Relaxed point defects in SnSr3Se4 (Cmmm)

Each is one defect in a periodic cell, named by the atoms that it adds and removes. Nearby atoms may have rearranged, and its site needn't be the most stable one. Unless it was free, the lattice is the bulk crystal's, which may come from another functional.

As in place of one Se atom (AsSe23Sn6Sr18, charge +3), relaxed in r2SCAN+rVV10:
48
Lattice="-6.1962 4.3843 -8.7571 6.1962 4.3843 -8.7571 0 -8.7686 -8.7571" pbc="T T T"
As -0.009 0.563 -24.068
Sn 0.047 0.068 -21.39
Sr -3.101 -2.186 -19.701
Sr 3.103 -2.186 -19.702
Se 0.009 -2.03 -19.748
Se 0.009 2.173 -19.703
Se -3.12 -0.031 -17.452
Se 3.125 -0.034 -17.451
Sr 0.003 4.452 -17.484
Sn 0.001 0.029 -17.263
Se -0.006 -2.193 -15.36
Sr -3.1 -2.287 -15.331
Sr 3.089 -2.292 -15.324
Sr -3.097 2.217 -15.328
Se 0.003 2.222 -15.331
Sr 3.102 2.214 -15.328
Se 0.006 6.856 -15.294
Se -3.134 -0.039 -13.168
Se 3.143 -0.047 -13.174
Se -3.109 4.424 -13.174
Se 3.114 4.425 -13.176
Sr 0.003 -4.354 -13.123
Sn -0.004 0.021 -13.124
Sr 0.002 4.422 -13.138
Se -3.13 -4.369 -13.019
Se 3.11 -4.373 -13.029
Se 0.004 -2.089 -10.971
Sr -3.058 2.197 -10.996
Se -0.002 2.155 -11.005
Sr 3.052 2.18 -11.011
Se -0.007 -6.61 -10.885
Sr -3.072 -2.155 -10.891
Sr 3.084 -2.168 -10.903
Se -3.111 4.37 -8.858
Se 3.124 4.362 -8.875
Sr 0.003 -4.227 -8.834
Se -3.096 0.056 -8.752
Sn 0.006 0.063 -8.814
Se 3.104 0.053 -8.755
Sr -0.006 4.364 -8.805
Se 0.002 -2.17 -6.551
Se 0.006 2.218 -6.574
Sr -3.087 2.259 -6.571
Sr 3.098 2.257 -6.562
Sn 0.001 0.057 -4.623
Sr 0.003 -4.24 -4.278
Se -0.004 -2.038 -2.14
Sn -0.053 0.06 -0.473

As in place of one Se atom (AsSe23Sn6Sr18, charge +2, atomic moments summing to 0.6 μB), loosely relaxed in r2SCAN+rVV10:
48
Lattice="-6.1962 4.3843 -8.7571 6.1962 4.3843 -8.7571 0 -8.7686 -8.7571" pbc="T T T"
Sn 0.078 -0.028 -21.774
Se 0.038 2.134 -19.811
Se -0.04 -2.152 -19.689
Sr 3.095 -2.156 -19.712
Sr -3.152 -2.098 -19.698
Sr 0.074 -4.364 -17.498
Sn 0.048 0.005 -17.481
Se 3.184 -0.033 -17.485
Se -2.967 0.055 -17.491
Sr -0.037 4.269 -17.518
As -3.927 -3.984 -17.158
Se -5.639 -2.645 -15.777
Se -0.127 6.565 -15.459
Se 0.195 -2.159 -15.38
Sr 3.227 -2.222 -15.341
Se 0.006 2.131 -15.276
Sr 3.126 2.212 -15.334
Sr -3.111 2.253 -15.309
Sr -2.768 -1.956 -15.132
Se 3.132 -4.368 -13.152
Sr -6.143 0.018 -13.162
Se 3.156 -0.027 -13.184
Sr 0.014 -4.351 -13.124
Se -3.103 -4.315 -13.082
Sn 0.063 0.095 -13.089
Se -3.17 4.414 -13.059
Sr -0.06 4.397 -13.138
Se 3.048 4.405 -13.124
Se -3.063 0.115 -13.025
Se -0.056 -6.662 -11.064
Sr 3.127 -2.184 -10.956
Sr 3.004 2.141 -11
Se 6.126 2.131 -10.955
Sr -3.06 -2.171 -10.866
Se 0.034 -2.136 -10.929
Sr -3.161 2.228 -10.901
Se -0.09 2.221 -10.922
Sn 5.973 3.922 -8.899
Sr 0.096 -4.423 -8.843
Se 3.038 0 -8.767
Se 3.143 4.336 -8.779
Sn -0.013 -0.111 -8.745
Se -3.128 0.069 -8.722
Se 0.014 -2.266 -6.652
Se -0.101 2.218 -6.567
Sr -3.202 2.235 -6.483
Sr 2.999 2.151 -6.528
Sn -0.075 0.171 -4.418

As in place of one Se atom (AsSe47Sn12Sr36, charge -1), relaxed in r2SCAN+rVV10:
96
Lattice="12.3924 -8.7686 0 -12.3924 -8.7686 0 0 -8.7686 -13.1357" pbc="T T T"
Sr 0 -21.932 -13.124
Se -9.277 -17.53 -13.133
Se 9.276 -17.53 -13.133
Sn 0 -26.125 -12.945
As 0 -24.198 -10.954
Se -6.188 -19.761 -10.954
Se 6.188 -19.761 -10.954
Sr -3.091 -19.726 -10.954
Se 0 -19.69 -10.953
Sr 3.09 -19.726 -10.954
Sr -9.267 -15.344 -10.955
Se -6.164 -15.303 -10.953
Sr -3.078 -15.335 -10.955
Se 0 -15.34 -10.955
Sr 3.078 -15.335 -10.955
Se 6.164 -15.303 -10.953
Sr 9.267 -15.344 -10.955
Sr -3.093 -10.951 -10.955
Se 0 -10.954 -10.954
Sr 3.093 -10.951 -10.955
Sn 0 -8.59 -8.966
Sr 0 -21.934 -8.788
Sr -6.187 -17.532 -8.769
Se -3.07 -17.532 -8.764
Sn 0 -17.527 -8.751
Se 3.07 -17.532 -8.764
Sr 6.186 -17.532 -8.769
Se -9.255 -13.142 -8.763
Sn -6.194 -13.147 -8.762
Se -3.123 -13.148 -8.764
Se 3.122 -13.148 -8.764
Sn 6.194 -13.147 -8.762
Se 9.255 -13.141 -8.762
Se -3.116 -8.762 -8.776
Se 3.116 -8.762 -8.776
Sr 0 -13.121 -8.736
Sr -3.098 -19.728 -6.577
Se 0 -19.702 -6.601
Sr 3.098 -19.728 -6.577
Sr -9.296 -15.35 -6.591
Se 0 -15.378 -6.583
Se -6.191 -15.314 -6.575
Sr -3.088 -15.34 -6.573
Sr 3.087 -15.34 -6.573
Se 6.191 -15.314 -6.575
Sr 9.296 -15.35 -6.591
Se -6.19 -10.987 -6.575
Sr -3.071 -10.953 -6.58
Sr 3.071 -10.953 -6.58
Se 6.19 -10.987 -6.575
Se 0 -6.607 -6.606
Se 0 -10.996 -6.458
Sn 0 -8.828 -4.456
Se -3.082 -17.536 -4.385
Se 3.081 -17.536 -4.385
Se -9.258 -13.157 -4.397
Se -3.136 -13.156 -4.377
Sr 0 -13.186 -4.355
Se 3.136 -13.157 -4.377
Se 9.258 -13.157 -4.397
Sn -6.197 -13.15 -4.388
Sn 6.197 -13.15 -4.388
Sr -6.195 -8.769 -4.386
Se -3.079 -8.767 -4.391
Se 3.079 -8.767 -4.391
Sr 6.195 -8.769 -4.386
Sr 0 -4.419 -4.42
Sn 0 -17.598 -4.321
Se 0 -2.23 -2.314
Sr -3.097 -15.35 -2.184
Se 0 -15.375 -2.169
Sr 3.097 -15.35 -2.184
Sr -9.321 -10.952 -2.194
Se -6.202 -10.988 -2.197
Sr -3.098 -10.958 -2.199
Sr 3.098 -10.958 -2.199
Se 6.202 -10.988 -2.197
Sr 9.321 -10.952 -2.194
Se 0 -10.93 -2.177
Sr -3.087 -6.572 -2.201
Se 0 -6.611 -2.19
Sr 3.087 -6.572 -2.201
Se -6.19 -6.545 -2.198
Se 6.19 -6.545 -2.198
Sn -6.198 -13.147 -0.009
Se -3.137 -13.14 -0.012
Se 3.136 -13.141 -0.012
Sn 6.198 -13.147 -0.009
Sr -6.186 -8.763 -0.004
Se -3.07 -8.764 -0.008
Sn 0 -8.755 -0.02
Se 3.069 -8.764 -0.008
Sr 6.186 -8.763 -0.004
Se -3.124 -4.379 -0.01
Sr 0 -4.353 -0.038
Se 3.124 -4.38 -0.01

As in place of one Se atom (AsSe47Sn12Sr36, charge +1), relaxed in r2SCAN+rVV10:
96
Lattice="12.3924 -8.7686 0 -12.3924 -8.7686 0 0 -8.7686 -13.1357" pbc="T T T"
Se -3.11 -21.924 -13.122
Sr -0.001 -21.909 -13.119
Se 3.107 -21.924 -13.122
Se -9.299 -17.533 -13.126
Se -3.069 -17.537 -13.134
Sn -0.001 -17.545 -13.128
Se 3.066 -17.536 -13.133
Se 9.297 -17.534 -13.126
Sn -0.001 -26.202 -12.998
Se -0.001 -15.357 -10.984
Sr -9.251 -15.34 -10.95
Sr -3.118 -10.966 -10.956
Sr 3.116 -10.967 -10.956
Se -6.202 -19.753 -10.938
Se 6.2 -19.752 -10.938
Sr -3.106 -19.725 -10.939
Se -0.001 -19.7 -10.937
Sr 3.103 -19.725 -10.939
Se -6.183 -15.319 -10.936
Sr -3.096 -15.344 -10.945
Sr 3.094 -15.344 -10.945
Se 6.181 -15.318 -10.936
Sr 9.248 -15.34 -10.95
As -0.001 -24.379 -10.782
Se -0.001 -10.818 -10.822
Sn 0.001 -8.71 -8.875
Sr -0.001 -21.906 -8.755
Sr -6.2 -17.535 -8.758
Se -3.078 -17.533 -8.755
Se 3.076 -17.532 -8.755
Sr 6.198 -17.535 -8.758
Sn -6.198 -13.153 -8.754
Sr -0.001 -13.185 -8.78
Sn 6.197 -13.153 -8.754
Se -3.115 -13.146 -8.757
Se 3.113 -13.146 -8.757
Se -2.934 -8.776 -8.756
Se 2.93 -8.776 -8.756
Sn -0.001 -17.528 -8.742
Se -9.262 -13.151 -8.75
Se 9.259 -13.15 -8.75
Se -0.001 -10.64 -6.9
Se -0.001 -6.733 -6.675
Se -0.001 -19.689 -6.573
Sr 3.107 -19.719 -6.567
Sr -9.279 -15.341 -6.566
Se -6.204 -15.323 -6.575
Sr -3.095 -15.342 -6.567
Se -0.001 -15.336 -6.566
Sr 3.093 -15.342 -6.567
Se 6.201 -15.323 -6.574
Sr 9.276 -15.342 -6.566
Se -6.186 -10.978 -6.571
Sr -3.115 -10.963 -6.566
Sr 3.113 -10.964 -6.565
Se 6.184 -10.977 -6.57
Sr 9.283 -10.951 -6.567
Se -3.073 -17.533 -4.373
Se 3.071 -17.532 -4.373
Se -9.262 -13.161 -4.387
Se 9.259 -13.162 -4.388
Sn -6.211 -13.149 -4.375
Se -3.09 -13.138 -4.385
Se 3.088 -13.138 -4.385
Sn 6.209 -13.15 -4.376
Sr -6.203 -8.765 -4.37
Se -3.069 -8.764 -4.375
Se 3.068 -8.764 -4.374
Sr 6.201 -8.765 -4.37
Sr -0.001 -4.405 -4.423
Sn -0.001 -17.595 -4.32
Sr -0.001 -13.188 -4.339
Sn -0.001 -8.704 -4.328
Se -0.001 -2.229 -2.287
Sr -3.096 -15.347 -2.18
Sr 3.093 -15.347 -2.179
Se -6.201 -11.004 -2.189
Sr -3.1 -10.96 -2.183
Sr 3.097 -10.96 -2.183
Se 6.199 -11.004 -2.189
Sr -9.312 -10.949 -2.191
Se -0.001 -10.945 -2.187
Sr 9.31 -10.95 -2.191
Sr -3.111 -6.576 -2.185
Se -0.001 -6.62 -2.218
Sr 3.109 -6.576 -2.185
Se -6.2 -6.529 -2.188
Se 6.198 -6.529 -2.188
Se -0.001 -15.357 -2.134
Sn -6.2 -13.148 -0.003
Sn 6.198 -13.148 -0.002
Sr -6.192 -8.767 -0.001
Sr 6.19 -8.767 -0.001
Se -3.112 -4.376 0.001
Sr -0.001 -4.352 -0.028
Se 3.11 -4.376 0.001

As in place of one Se atom (AsSe47Sn12Sr36, atomic moments summing to 0.6 μB), relaxed in r2SCAN+rVV10:
96
Lattice="12.3924 -8.7686 0 -12.3924 -8.7686 0 0 -8.7686 -13.1357" pbc="T T T"
Se -3.123 -21.916 -13.123
Sr 0 -21.923 -13.112
Se 3.122 -21.916 -13.123
Se -9.292 -17.535 -13.12
Sr -6.189 -17.535 -13.13
Se -3.069 -17.535 -13.128
Se 3.069 -17.534 -13.128
Sr 6.188 -17.535 -13.13
Se 9.292 -17.535 -13.12
Sn -6.194 -13.148 -13.132
Se -3.116 -13.147 -13.127
Se 3.116 -13.147 -13.127
Sn 6.194 -13.148 -13.132
Sn 0 -26.174 -12.977
As 0 -24.26 -10.886
Se -6.193 -19.757 -10.936
Se 6.193 -19.757 -10.936
Sr -3.097 -19.724 -10.934
Se 0 -19.699 -10.936
Sr 3.096 -19.724 -10.934
Sr -9.255 -15.342 -10.943
Se -6.172 -15.312 -10.935
Sr -3.083 -15.34 -10.935
Se 0 -15.341 -10.949
Sr 3.083 -15.339 -10.935
Se 6.171 -15.312 -10.935
Sr 9.255 -15.342 -10.943
Sr -3.112 -10.963 -10.943
Sr 3.112 -10.962 -10.943
Se 0.001 -10.861 -10.857
Sn 0.001 -8.626 -8.96
Sr 0 -21.914 -8.758
Sr -6.201 -17.535 -8.753
Sr 6.201 -17.535 -8.753
Se -3.021 -8.772 -8.752
Se 3.019 -8.772 -8.752
Se -3.076 -17.534 -8.746
Sn 0 -17.525 -8.739
Se 3.076 -17.533 -8.746
Sn -6.194 -13.15 -8.745
Sn 6.194 -13.151 -8.745
Se -9.26 -13.15 -8.745
Se -3.118 -13.145 -8.748
Sr 0 -13.149 -8.729
Se 3.118 -13.145 -8.748
Se 9.259 -13.149 -8.745
Se 0 -19.695 -6.577
Se 0 -15.37 -6.562
Se -6.197 -15.322 -6.565
Sr -3.092 -15.339 -6.56
Sr 3.091 -15.339 -6.56
Se 6.197 -15.321 -6.565
Sr -9.288 -10.958 -6.561
Se -6.185 -10.983 -6.563
Sr -3.084 -10.962 -6.553
Sr 3.084 -10.962 -6.553
Se 6.185 -10.982 -6.563
Sr 9.288 -10.958 -6.561
Se 0 -10.885 -6.585
Se 0 -6.668 -6.629
Sr -3.105 -6.577 -6.562
Sr 3.104 -6.577 -6.561
Se -3.077 -17.535 -4.371
Se 3.077 -17.535 -4.371
Se -9.259 -13.159 -4.38
Sn -6.198 -13.151 -4.373
Se -3.121 -13.152 -4.367
Se 3.121 -13.153 -4.367
Sn 6.198 -13.151 -4.373
Se 9.259 -13.159 -4.38
Sr 0 -13.147 -4.374
Sr -6.195 -8.768 -4.367
Se -3.072 -8.766 -4.37
Sn 0 -8.785 -4.395
Se 3.072 -8.766 -4.37
Sr 6.195 -8.768 -4.366
Sr 0 -4.423 -4.412
Sn 0 -17.584 -4.324
Se 0 -2.233 -2.283
Se 0 -15.358 -2.157
Sr -3.095 -15.347 -2.174
Sr 3.095 -15.346 -2.174
Sr -9.313 -10.954 -2.184
Se -6.198 -10.996 -2.184
Sr -3.097 -10.96 -2.182
Sr 3.097 -10.959 -2.182
Se 6.199 -10.996 -2.183
Sr 9.314 -10.955 -2.184
Se 0 -10.931 -2.173
Sr -3.095 -6.574 -2.183
Se 0 -6.61 -2.178
Sr 3.095 -6.574 -2.183
Se -6.194 -6.539 -2.183
Se 6.194 -6.538 -2.182
Sn 0 -8.758 0
Sr 0 -4.349 -0.009
